Relaxed structures from a DFT study of interstitial H at the intrinsic stacking fault on (111) in GaSb (F-43m)

They can include metastable forms and reference structures, such as a clean host or a free molecule. Learned potentials proposed many of the starting structures, and made any amorphous part.

A guest at one site (Ga96HSb96, charge +1), relaxed in r2SCAN:
193
Lattice="13.009 -7.5107 0 0 15.0215 0 0 0 28.3559" pbc="T T T"
Sb 6.5 -3.751 2.636
Sb 10.835 -3.753 2.632
Sb 4.33 0.003 2.634
Sb 8.661 0.006 2.629
Sb 13.003 0.003 2.632
Sb 2.164 3.758 2.634
Sb 6.498 3.758 2.634
Sb 10.834 3.757 2.636
Sb 4.333 7.514 2.634
Sb 8.67 7.514 2.633
Sb 13.003 7.511 2.634
Sb 2.163 11.266 2.633
Ga 8.668 -5.004 3.513
Ga 13.003 -5.005 3.509
Ga 6.497 -1.247 3.516
Ga 10.83 -1.245 3.501
Ga 4.332 2.506 3.516
Ga 8.665 2.507 3.516
Ga 13.004 2.506 3.513
Ga 2.164 6.263 3.51
Ga 6.502 6.263 3.508
Ga 10.835 6.261 3.516
Ga 4.332 10.018 3.516
Ga 2.163 13.769 3.508
Sb 8.663 -5.002 6.17
Sb 12.998 -5.007 6.166
Sb 6.491 -1.243 6.174
Sb 10.819 -1.24 6.154
Sb 4.326 2.508 6.173
Sb 8.657 2.509 6.174
Sb 12.999 2.508 6.17
Sb 2.162 6.266 6.166
Sb 6.503 6.266 6.164
Sb 10.832 6.26 6.173
Sb 4.33 10.02 6.173
Sb 2.16 13.765 6.164
Ga 8.659 -2.498 7.044
Ga 12.989 -2.493 7.01
Ga 2.158 1.246 7.038
Ga 10.828 1.26 7.044
Ga 4.336 5.018 7.038
Ga 2.16 8.77 7.046
Ga 10.83 8.765 7.046
Ga 4.328 -2.498 7.057
Ga 6.491 1.259 7.064
Ga 8.663 5.011 7.057
Ga 13.002 5.011 7.051
Ga 6.497 8.766 7.051
Sb 4.318 -2.488 9.715
Sb 8.64 -2.491 9.701
Sb 12.94 -2.465 9.667
Sb 2.148 1.251 9.693
Sb 6.485 1.262 9.724
Sb 10.813 1.272 9.701
Sb 4.325 5.024 9.693
Sb 8.649 5.014 9.715
Sb 12.997 5.009 9.708
Sb 2.164 8.775 9.703
Sb 6.496 8.77 9.707
Sb 10.827 8.759 9.703
Ga 2.097 3.795 10.449
Ga 10.805 -3.752 10.554
Ga 4.319 0.014 10.622
Ga 8.657 0.009 10.597
Ga 12.988 0.028 10.554
Ga 6.483 3.763 10.622
Ga 10.826 3.77 10.596
Ga 4.329 7.521 10.591
Ga 8.661 7.515 10.601
Ga 12.997 7.512 10.592
Ga 2.158 11.274 10.601
Ga 6.485 11.271 10.596
H 3.895 2.76 12.358
Sb 2.549 3.533 13.094
Sb 10.816 -3.809 13.232
Sb 0.03 7.561 13.233
Sb 4.35 -0.067 13.298
Sb 8.663 0.003 13.269
Sb 10.884 3.741 13.266
Sb 6.57 3.777 13.299
Sb 4.354 7.538 13.265
Sb 8.687 7.491 13.273
Sb 12.993 7.479 13.265
Sb 6.538 11.232 13.266
Sb 2.194 11.263 13.273
Ga 8.666 -2.492 14.18
Ga 2.159 1.121 14.218
Ga 6.49 1.259 14.18
Ga 10.822 1.25 14.181
Ga 8.739 4.994 14.184
Ga 4.444 5.078 14.218
Ga 6.534 8.745 14.183
Ga 10.844 8.723 14.197
Ga 2.203 8.778 14.197
Ga 0.028 12.497 14.182
Ga 4.383 12.467 14.183
Ga 12.659 -2.3 14.292
Sb 8.678 -2.508 16.843
Sb 6.514 1.247 16.844
Sb 10.847 1.25 16.844
Sb 8.693 5.003 16.846
Sb 6.518 8.755 16.847
Sb 0.013 12.51 16.846
Sb 4.351 12.503 16.846
Sb 2.172 1.223 16.864
Sb 0.011 5.001 16.882
Sb 4.362 5.019 16.864
Sb 10.848 8.749 16.855
Sb 2.184 8.764 16.855
Ga 10.829 -3.775 17.743
Ga 4.357 -0.016 17.739
Ga 8.682 -0.005 17.736
Ga 2.215 3.729 17.727
Ga 6.53 3.747 17.739
Ga 10.855 3.754 17.742
Ga 0.012 7.532 17.744
Ga 8.678 7.501 17.744
Ga 2.18 11.268 17.744
Ga 6.514 11.255 17.741
Ga 4.351 7.519 17.754
Ga 0.001 15.005 17.753
Sb 6.514 -3.759 20.389
Sb 10.846 -3.758 20.391
Sb 4.342 -0.007 20.387
Sb 8.677 -0.002 20.385
Sb 10.849 3.749 20.389
Sb 2.17 3.755 20.379
Sb 6.514 3.754 20.387
Sb 0.005 7.509 20.391
Sb 4.345 7.513 20.397
Sb 8.679 7.506 20.391
Sb 2.176 11.264 20.391
Sb 0.002 15.013 20.397
Ga 2.175 -1.255 21.274
Ga 6.511 -1.256 21.27
Ga 10.843 -1.252 21.269
Ga 0.005 2.498 21.268
Ga 4.344 2.5 21.26
Ga 8.68 2.5 21.27
Ga 2.176 6.258 21.269
Ga 6.512 6.256 21.274
Ga 10.844 6.252 21.276
Ga 0.008 10.015 21.273
Ga 4.345 10.017 21.276
Ga 8.677 10.008 21.273
Sb 8.675 -5.008 23.924
Sb 2.169 -1.253 23.925
Sb 6.505 -1.253 23.921
Sb 10.841 -1.253 23.921
Sb 0.002 2.503 23.92
Sb 4.334 2.504 23.914
Sb 8.673 2.502 23.921
Sb 2.169 6.256 23.92
Sb 6.506 6.258 23.925
Sb 10.841 6.256 23.926
Sb 0.001 10.012 23.923
Sb 4.339 10.015 23.926
Ga 10.843 -6.26 24.802
Ga 4.338 -2.503 24.806
Ga 8.673 -2.504 24.803
Ga 2.169 1.251 24.802
Ga 6.503 1.252 24.798
Ga 10.841 1.251 24.803
Ga 0 5.007 24.803
Ga 4.337 5.006 24.802
Ga 8.673 5.005 24.806
Ga 2.17 8.761 24.802
Ga 6.506 8.762 24.805
Ga 0.001 12.516 24.805
Sb 10.84 -6.258 27.454
Sb 4.334 -2.502 27.458
Sb 8.67 -2.502 27.456
Sb 13.007 -2.503 27.455
Sb 2.166 1.253 27.455
Sb 6.499 1.254 27.451
Sb 10.838 1.253 27.456
Sb 4.334 5.008 27.455
Sb 8.67 5.007 27.458
Sb 13.007 5.006 27.457
Sb 2.167 8.762 27.454
Sb 6.503 8.764 27.457
Ga 13.007 -7.51 28.335
Ga 6.502 -3.753 28.338
Ga 10.838 -3.754 28.334
Ga 4.334 0.002 28.336
Ga 8.667 0.003 28.331
Ga 13.007 0.002 28.334
Ga 2.166 3.757 28.336
Ga 6.501 3.756 28.336
Ga 10.838 3.756 28.338
Ga 4.335 7.512 28.335
Ga 8.672 7.512 28.334
Ga 2.167 11.265 28.335

A guest at one site (Ga96HSb96, charge +1), relaxed in r2SCAN:
193
Lattice="13.009 -7.5107 0 0 15.0215 0 0 0 28.3559" pbc="T T T"
Ga 4.313 0.011 0.029
Sb 6.5 -3.754 2.634
Sb 10.834 -3.754 2.632
Sb 8.666 -0.001 2.633
Sb 13.007 -0.001 2.633
Sb 2.164 3.763 2.647
Sb 6.497 3.756 2.636
Sb 10.834 3.754 2.635
Sb 4.332 7.513 2.635
Sb 8.67 7.509 2.633
Sb 12.998 7.507 2.647
Sb 2.161 11.268 2.637
Sb 4.351 -0.011 2.678
Ga 13.004 -5.006 3.52
Ga 2.169 -1.25 3.529
Ga 6.516 -1.26 3.547
Ga 10.839 -1.251 3.517
Ga 4.334 2.501 3.528
Ga 8.667 2.502 3.518
Ga 13.005 2.504 3.519
Ga 2.167 6.264 3.529
Ga 6.502 6.26 3.519
Ga 10.835 6.255 3.529
Ga 4.333 10.017 3.519
Ga 8.67 10.013 3.517
Sb 13.005 -5.006 6.175
Sb 6.509 -1.256 6.194
Sb 10.837 -1.252 6.173
Sb 4.333 2.508 6.181
Sb 8.668 2.504 6.174
Sb 13.004 2.504 6.175
Sb 2.165 6.264 6.182
Sb 6.5 6.261 6.175
Sb 10.834 6.257 6.182
Sb 4.333 10.016 6.175
Sb 8.669 10.015 6.173
Sb 2.161 13.768 6.182
Ga 10.839 -6.259 7.059
Ga 8.678 -2.508 7.069
Ga 13.007 -2.503 7.059
Ga 2.166 1.253 7.061
Ga 6.503 1.253 7.062
Ga 10.837 1.252 7.059
Ga 4.335 5.011 7.064
Ga 8.667 5.006 7.062
Ga 13.004 5.006 7.064
Ga 2.165 8.767 7.063
Ga 6.502 8.764 7.059
Ga 4.334 12.518 7.063
Sb 10.838 -6.258 9.712
Sb 4.334 -2.503 9.716
Sb 8.674 -2.505 9.719
Sb 13.006 -2.503 9.712
Sb 2.165 1.253 9.713
Sb 6.502 1.253 9.715
Sb 10.837 1.253 9.711
Sb 4.334 5.009 9.715
Sb 8.669 5.007 9.714
Sb 13.006 5.007 9.716
Sb 2.166 8.765 9.715
Sb 6.502 8.764 9.712
Ga 10.841 -3.757 10.607
Ga 4.334 0 10.604
Ga 8.671 -0.001 10.605
Ga 13.006 0 10.602
Ga 2.166 3.756 10.604
Ga 6.502 3.755 10.607
Ga 10.837 3.754 10.605
Ga 4.334 7.512 10.604
Ga 8.669 7.511 10.602
Ga 13.006 7.511 10.604
Ga 2.165 11.266 10.608
Ga 6.503 11.266 10.606
Sb 6.507 -3.752 13.273
Sb 10.842 -3.752 13.272
Sb 0.001 0.004 13.271
Sb 4.337 0.003 13.271
Sb 8.674 0.002 13.272
Sb 2.169 3.758 13.271
Sb 6.507 3.758 13.272
Sb 10.844 3.758 13.271
Sb 0 7.513 13.268
Sb 4.338 7.513 13.271
Sb 8.674 7.515 13.269
Sb 2.17 11.269 13.273
Ga 10.844 -6.253 14.17
Ga 4.342 -2.498 14.172
Ga 8.679 -2.499 14.175
Ga 2.172 1.257 14.172
Ga 6.509 1.256 14.17
Ga 10.845 1.257 14.17
Ga 0.004 5.013 14.169
Ga 4.341 5.011 14.17
Ga 8.679 5.014 14.166
Ga 2.172 8.765 14.167
Ga 6.509 8.768 14.171
Ga 0.006 12.524 14.171
Sb 10.837 -6.258 16.831
Sb 4.336 -2.504 16.834
Sb 8.673 -2.507 16.839
Sb 13.004 -2.505 16.83
Sb 6.502 1.249 16.833
Sb 2.165 1.251 16.835
Sb 10.84 1.252 16.833
Sb 4.335 5.001 16.832
Sb 8.677 5.01 16.828
Sb 2.166 8.754 16.828
Sb 6.502 8.76 16.833
Sb 0.003 12.52 16.834
Ga 10.843 -3.761 17.741
Ga 4.333 -0.003 17.734
Ga 8.671 -0.003 17.729
Ga 13.005 -0.004 17.73
Ga 2.161 3.754 17.73
Ga 6.511 3.754 17.72
Ga 10.843 3.755 17.725
Ga 4.334 7.502 17.724
Ga 8.67 7.51 17.731
Ga 13.003 7.512 17.731
Ga 2.168 11.254 17.722
Ga 6.503 11.262 17.73
Sb 12.999 -7.48 20.374
Sb 10.848 -3.76 20.387
Sb 4.339 -0.002 20.379
Sb 8.672 0.002 20.375
Sb 2.137 3.748 20.373
Sb 6.514 3.757 20.364
Sb 10.847 3.76 20.371
Sb 0.001 7.506 20.377
Sb 4.335 7.504 20.37
Sb 8.678 7.511 20.377
Sb 2.171 11.257 20.365
Sb 6.504 11.264 20.376
Ga 4.329 2.517 21.224
Ga 2.151 13.768 21.226
Ga 8.676 -5.007 21.269
Ga 6.512 -1.258 21.275
Ga 10.839 -1.257 21.268
Ga 8.683 2.506 21.265
Ga 2.171 6.248 21.269
Ga 6.507 6.258 21.261
Ga 10.851 6.26 21.269
Ga 0.001 10.01 21.262
Ga 4.34 10.002 21.266
Ga 12.998 -5.002 21.374
Sb 8.693 -5.005 23.916
Sb 10.846 -1.273 23.915
Sb 6.485 -1.242 23.919
Sb 8.725 2.497 23.911
Sb 4.397 2.581 23.858
Sb 6.516 6.249 23.912
Sb 2.132 6.253 23.919
Sb 10.827 6.291 23.919
Sb 0.013 10.008 23.913
Sb 4.367 9.968 23.912
Sb 2.13 13.679 23.86
Sb 0.201 2.386 23.996
Ga 10.924 -6.199 24.764
Ga 12.996 -2.609 24.762
Ga 8.661 -2.5 24.793
Ga 10.874 1.228 24.8
Ga 6.529 1.285 24.778
Ga 4.323 5.047 24.801
Ga 8.685 4.998 24.796
Ga 12.968 4.997 24.801
Ga 6.54 8.742 24.8
Ga 2.18 8.753 24.797
Ga 4.316 12.476 24.777
Ga 2.992 0.778 25.139
H 4.307 0.016 25.671
Sb 4.321 -2.488 27.442
Sb 8.662 -2.501 27.449
Sb 12.99 -2.493 27.426
Sb 6.481 1.253 27.442
Sb 8.666 5.011 27.449
Sb 10.82 8.769 27.427
Sb 10.831 1.255 27.452
Sb 4.333 5.004 27.453
Sb 13.007 5.007 27.454
Sb 2.159 8.762 27.45
Sb 6.495 8.765 27.452
Sb 2.126 1.273 27.557
Ga 10.839 -3.756 28.334
Ga 6.488 -3.747 28.333
Ga 8.655 0.007 28.332
Ga 12.998 0 28.334
Ga 6.507 3.746 28.338
Ga 10.837 3.76 28.335
Ga 4.328 7.508 28.335
Ga 8.666 7.516 28.334
Ga 2.175 11.266 28.339
Ga 2.146 3.792 28.351
Ga 12.964 7.508 28.352

A guest at one site (Ga96HSb96, charge +1), relaxed in r2SCAN:
193
Lattice="13.009 -7.5107 0 0 15.0215 0 0 0 28.3559" pbc="T T T"
Ga 10.833 -3.778 -0.002
Ga 12.977 -0.011 0.009
Ga 8.702 7.498 0.009
Ga 2.047 3.723 0.056
Ga 6.623 3.723 0.053
Ga 4.333 7.887 0.12
Sb 10.84 -3.764 2.648
Sb 4.336 -0.01 2.645
Sb 8.674 -0.015 2.644
Sb 10.84 3.747 2.647
Sb 13.005 7.495 2.645
Sb 2.164 11.258 2.645
Sb 6.508 11.258 2.645
Sb 12.995 -0.001 2.654
Sb 2.154 3.742 2.688
Sb 6.518 3.741 2.686
Sb 4.335 7.473 2.698
Sb 8.685 7.51 2.654
Ga 8.675 -5.01 3.54
Ga 12.991 -5.029 3.549
Ga 6.504 -1.255 3.535
Ga 10.834 -1.265 3.542
Ga 4.336 2.487 3.541
Ga 8.69 2.482 3.548
Ga 13.006 2.501 3.54
Ga 10.847 6.246 3.542
Ga 4.336 10.029 3.539
Ga 2.168 13.767 3.535
Ga 2.129 6.244 3.553
Ga 6.542 6.243 3.552
Sb 13.004 -5.021 6.197
Sb 6.504 -1.261 6.185
Sb 10.841 -1.261 6.191
Sb 4.336 2.494 6.191
Sb 8.676 2.49 6.196
Sb 13.008 2.498 6.19
Sb 10.839 6.25 6.191
Sb 2.166 6.252 6.199
Sb 6.505 6.252 6.199
Sb 4.336 10.002 6.192
Sb 8.673 10.008 6.19
Sb 2.167 13.761 6.186
Ga 8.672 -2.51 7.073
Ga 13.005 -2.515 7.074
Ga 2.168 1.242 7.073
Ga 6.505 1.242 7.072
Ga 10.845 1.242 7.077
Ga 4.336 4.997 7.073
Ga 8.675 4.995 7.074
Ga 2.164 8.757 7.076
Ga 6.508 8.757 7.075
Ga 10.836 8.752 7.077
Ga 0 12.512 7.073
Ga 4.336 12.513 7.067
Sb 8.672 -2.509 9.721
Sb 2.167 1.245 9.722
Sb 6.503 1.245 9.721
Sb 10.842 1.245 9.725
Sb -0.001 5 9.723
Sb 4.335 5.002 9.723
Sb 8.671 5 9.723
Sb 2.167 8.757 9.724
Sb 6.504 8.757 9.724
Sb 10.838 8.756 9.725
Sb -0.001 12.513 9.721
Sb 4.335 12.509 9.718
Ga 10.839 -3.761 10.607
Ga 4.336 -0.007 10.605
Ga 8.673 -0.005 10.607
Ga 2.168 3.749 10.607
Ga 6.504 3.749 10.607
Ga 10.841 3.75 10.607
Ga 0 7.504 10.609
Ga 4.336 7.506 10.608
Ga 8.671 7.504 10.609
Ga 2.167 11.262 10.607
Ga 6.505 11.262 10.606
Ga -0.001 15.016 10.607
Sb 10.839 -3.758 13.274
Sb 4.335 -0.005 13.273
Sb 8.671 -0.003 13.273
Sb 2.167 3.752 13.274
Sb 6.503 3.752 13.274
Sb 10.84 3.753 13.274
Sb -0.001 7.508 13.276
Sb 4.335 7.508 13.275
Sb 8.671 7.508 13.276
Sb 13.008 7.508 13.273
Sb 2.166 11.263 13.273
Sb 6.504 11.263 13.273
Ga 8.671 -2.506 14.163
Ga 13.006 -2.507 14.161
Ga 2.166 1.248 14.16
Ga 6.502 1.248 14.16
Ga 10.838 1.249 14.161
Ga 4.334 5.004 14.162
Ga 8.671 5.003 14.161
Ga 13.007 5.005 14.163
Ga 2.166 8.76 14.163
Ga 6.503 8.76 14.163
Ga 10.84 8.76 14.161
Ga 4.334 12.512 14.159
Sb 10.844 -6.256 16.828
Sb 8.673 -2.502 16.831
Sb 2.169 1.252 16.828
Sb 6.505 1.252 16.828
Sb 10.838 1.255 16.828
Sb -0.001 5.009 16.828
Sb 4.337 5.009 16.83
Sb 8.674 5.009 16.828
Sb 2.167 8.766 16.831
Sb 6.506 8.766 16.831
Sb 0 12.52 16.831
Sb 4.337 12.514 16.826
Ga 6.506 -3.751 17.716
Ga 10.842 -3.753 17.714
Ga 0.002 0.002 17.714
Ga 4.337 -0.004 17.702
Ga 8.673 0.002 17.714
Ga 13.006 0.003 17.707
Ga 2.167 3.757 17.709
Ga 6.507 3.757 17.709
Ga 10.842 3.758 17.714
Ga 4.337 7.514 17.71
Ga 8.677 7.514 17.707
Ga 2.168 11.27 17.716
Sb 10.841 -3.751 20.368
Sb 6.507 -3.747 20.371
Sb 0.001 0.005 20.369
Sb 4.336 -0.011 20.352
Sb 8.671 0.005 20.369
Sb 13.001 0.005 20.359
Sb 2.167 3.756 20.361
Sb 6.505 3.755 20.361
Sb 10.84 3.76 20.368
Sb 4.336 7.518 20.364
Sb 8.68 7.516 20.359
Sb 2.165 11.274 20.371
Ga 8.674 -5.004 21.244
Ga 10.838 -1.248 21.247
Ga 0 2.509 21.247
Ga 4.336 2.489 21.217
Ga 8.673 2.509 21.247
Ga 2.163 6.265 21.224
Ga 6.511 6.265 21.222
Ga 10.844 6.263 21.248
Ga -0.001 10.017 21.244
Ga 4.336 10.024 21.238
Ga 2.168 -1.243 21.255
Ga 6.505 -1.243 21.254
Sb 8.68 -4.991 23.903
Sb 13.007 -5.004 23.906
Sb 2.172 -1.226 23.915
Sb 6.501 -1.227 23.915
Sb 10.838 -1.243 23.906
Sb 4.336 2.52 23.863
Sb 8.674 2.507 23.906
Sb 13.001 2.52 23.903
Sb 2.138 6.284 23.882
Sb 6.535 6.284 23.88
Sb 10.843 6.268 23.906
Sb 4.336 10.039 23.898
Ga 4.338 5.058 24.66
Ga 10.84 -6.253 24.794
Ga 4.337 -2.482 24.792
Ga 8.669 -2.489 24.788
Ga 12.999 -2.505 24.787
Ga 2.173 1.284 24.808
Ga 6.5 1.283 24.806
Ga 10.842 1.257 24.794
Ga 8.683 5.006 24.788
Ga 2.169 8.784 24.753
Ga 6.504 8.784 24.753
Ga 0.005 12.533 24.789
H 4.324 3.095 26.764
Sb 4.337 4.705 27.349
Sb 4.337 -2.485 27.448
Sb 8.679 -2.532 27.445
Sb 12.971 -2.494 27.447
Sb 8.71 5.015 27.447
Sb 13.003 4.98 27.445
Sb 2.114 8.768 27.42
Sb 6.554 8.764 27.419
Sb 2.127 1.235 27.473
Sb 6.541 1.235 27.472
Sb 10.829 1.24 27.45
Sb 10.849 8.751 27.45
Ga 4.335 0.028 28.35
Ga 8.683 -0.042 28.348
Ga 12.995 7.469 28.349
Ga 6.496 -3.735 28.35
Ga 10.85 3.732 28.352
Ga 2.177 11.29 28.352

A guest at one site (Ga96HSb96, charge +1), relaxed in r2SCAN:
193
Lattice="13.009 -7.5107 0 0 15.0215 0 0 0 28.3559" pbc="T T T"
Sb 13.007 -7.511 2.635
Sb 6.499 -3.753 2.631
Sb 10.84 -3.757 2.635
Sb 4.335 0 2.636
Sb 8.672 -0.001 2.636
Sb 13.007 -0.005 2.631
Sb 2.167 3.755 2.635
Sb 6.502 3.754 2.638
Sb 10.838 3.754 2.631
Sb 4.335 7.511 2.636
Sb 8.67 7.51 2.632
Sb 2.166 11.267 2.635
Ga 2.167 -1.25 3.515
Ga 6.503 -1.252 3.515
Ga 10.84 -1.254 3.514
Ga 0 2.503 3.515
Ga 4.333 2.502 3.519
Ga 8.672 2.503 3.514
Ga 13.007 2.499 3.505
Ga 2.167 6.259 3.515
Ga 6.503 6.259 3.514
Ga 10.838 6.258 3.509
Ga 4.334 10.015 3.514
Ga 8.667 10.016 3.505
Sb 13.003 -5.007 6.173
Sb 6.501 -1.252 6.171
Sb 10.837 -1.256 6.171
Sb 4.329 2.5 6.178
Sb 8.669 2.502 6.17
Sb 13.003 2.491 6.159
Sb 2.166 6.258 6.171
Sb 6.501 6.258 6.17
Sb 10.834 6.256 6.165
Sb 4.33 10.014 6.171
Sb 8.658 10.017 6.159
Sb 2.164 13.766 6.173
Ga 10.836 1.247 7.049
Ga 6.502 1.251 7.049
Ga 4.334 5.007 7.049
Ga 13.002 4.993 7.026
Ga 6.497 8.762 7.049
Ga 10.825 8.765 7.026
Ga 4.335 -2.504 7.051
Ga 8.668 -2.505 7.05
Ga 13.007 -2.503 7.051
Ga 2.158 1.247 7.057
Ga 8.668 5.005 7.05
Ga 2.164 8.761 7.05
Sb 8.666 -2.506 9.707
Sb 13.005 -2.501 9.709
Sb 10.836 1.243 9.705
Sb 2.165 1.251 9.727
Sb 6.507 1.256 9.705
Sb 4.34 5.009 9.705
Sb 8.667 5.005 9.707
Sb 12.999 4.974 9.679
Sb 2.162 8.76 9.707
Sb 6.493 8.764 9.705
Sb 10.806 8.772 9.679
Sb 4.336 12.515 9.709
Ga 12.976 7.493 10.483
Ga 10.838 -3.753 10.588
Ga 4.344 -0.001 10.58
Ga 8.67 -0.005 10.596
Ga 13.005 0.001 10.601
Ga 10.829 3.743 10.591
Ga 2.17 3.764 10.58
Ga 6.503 3.756 10.6
Ga 4.33 7.512 10.596
Ga 8.655 7.508 10.591
Ga 2.168 11.264 10.588
Ga 6.503 11.264 10.601
Sb 12.664 7.313 13.15
Sb 6.503 -3.752 13.273
Sb 10.839 -3.741 13.262
Sb 4.418 -0.031 13.257
Sb 8.687 -0.014 13.268
Sb 10.807 3.717 13.265
Sb 2.181 3.843 13.257
Sb 6.506 3.757 13.272
Sb 0.001 7.509 13.273
Sb 4.33 7.532 13.267
Sb 8.621 7.503 13.265
Sb 2.179 11.259 13.262
H 1.099 0.637 13.728
Ga 8.666 -2.505 14.179
Ga 12.992 -2.493 14.201
Ga 10.839 1.224 14.181
Ga 6.554 1.261 14.184
Ga 12.991 4.882 14.203
Ga 4.368 5.048 14.184
Ga 8.666 5.005 14.181
Ga 2.162 8.76 14.179
Ga 6.478 8.777 14.181
Ga 10.722 8.811 14.203
Ga 4.336 12.5 14.201
Ga 2.569 1.485 14.325
Sb 8.676 -2.497 16.843
Sb 6.523 1.257 16.848
Sb 10.848 1.254 16.845
Sb 4.349 5.022 16.848
Sb 8.676 5.01 16.844
Sb 2.174 8.764 16.844
Sb 6.509 8.771 16.845
Sb 10.832 -6.248 16.854
Sb 4.341 -2.502 16.859
Sb 2.201 1.272 16.92
Sb 0.002 5.013 16.859
Sb 0.004 12.507 16.854
Ga 6.515 -3.752 17.741
Ga 10.84 -3.742 17.744
Ga 8.686 0.003 17.741
Ga 6.511 3.76 17.74
Ga 10.836 3.754 17.741
Ga 0.007 7.52 17.741
Ga 4.344 7.523 17.741
Ga 8.668 7.509 17.74
Ga 12.999 7.506 17.713
Ga 2.178 11.261 17.744
Ga 4.376 -0.006 17.762
Ga 2.182 3.795 17.762
Sb 6.51 -3.751 20.389
Sb 10.842 -3.751 20.391
Sb 0.009 0.007 20.37
Sb 4.351 0.002 20.405
Sb 8.68 0.003 20.389
Sb 2.176 3.769 20.405
Sb 6.51 3.76 20.388
Sb 10.844 3.758 20.388
Sb 0.005 7.515 20.389
Sb 4.341 7.517 20.389
Sb 8.675 7.515 20.388
Sb 2.171 11.267 20.391
Ga 8.676 -5.004 21.272
Ga 6.519 -1.252 21.28
Ga 2.174 -1.249 21.265
Ga 10.847 -1.247 21.273
Ga 0.004 2.509 21.265
Ga 4.345 2.51 21.276
Ga 8.677 2.507 21.271
Ga 2.174 6.274 21.28
Ga 6.508 6.263 21.271
Ga 10.848 6.264 21.261
Ga 0.003 10.017 21.272
Ga 4.342 10.019 21.273
Sb 8.675 -5.005 23.923
Sb 2.169 -1.248 23.918
Sb 6.51 -1.25 23.929
Sb 10.844 -1.25 23.923
Sb 0.003 2.504 23.918
Sb 4.34 2.507 23.926
Sb 8.675 2.506 23.922
Sb 2.172 6.265 23.929
Sb 6.507 6.262 23.922
Sb 10.846 6.263 23.915
Sb 0.002 10.017 23.923
Sb 4.338 10.018 23.923
Ga 10.844 -6.257 24.802
Ga 4.338 -2.499 24.801
Ga 8.678 -2.503 24.807
Ga 2.171 1.255 24.803
Ga 6.509 1.255 24.807
Ga 10.843 1.254 24.804
Ga 0.003 5.008 24.801
Ga 4.34 5.011 24.807
Ga 8.677 5.011 24.8
Ga 2.171 8.768 24.807
Ga 6.506 8.765 24.804
Ga 0.002 12.521 24.802
Sb 10.842 -6.259 27.455
Sb 4.335 -2.501 27.454
Sb 8.674 -2.503 27.459
Sb 2.168 1.253 27.456
Sb 6.506 1.253 27.459
Sb 10.841 1.252 27.456
Sb 0.001 5.006 27.454
Sb 4.337 5.009 27.459
Sb 8.673 5.008 27.453
Sb 2.168 8.765 27.459
Sb 6.504 8.764 27.456
Sb 0 12.52 27.455
Ga 6.503 -3.753 28.333
Ga 10.843 -3.756 28.337
Ga 0.001 0.001 28.336
Ga 4.337 0.002 28.337
Ga 8.674 0.001 28.338
Ga 2.169 3.756 28.336
Ga 6.505 3.757 28.338
Ga 10.841 3.756 28.334
Ga 0.001 7.509 28.333
Ga 4.337 7.513 28.338
Ga 8.673 7.512 28.334
Ga 2.168 11.269 28.337
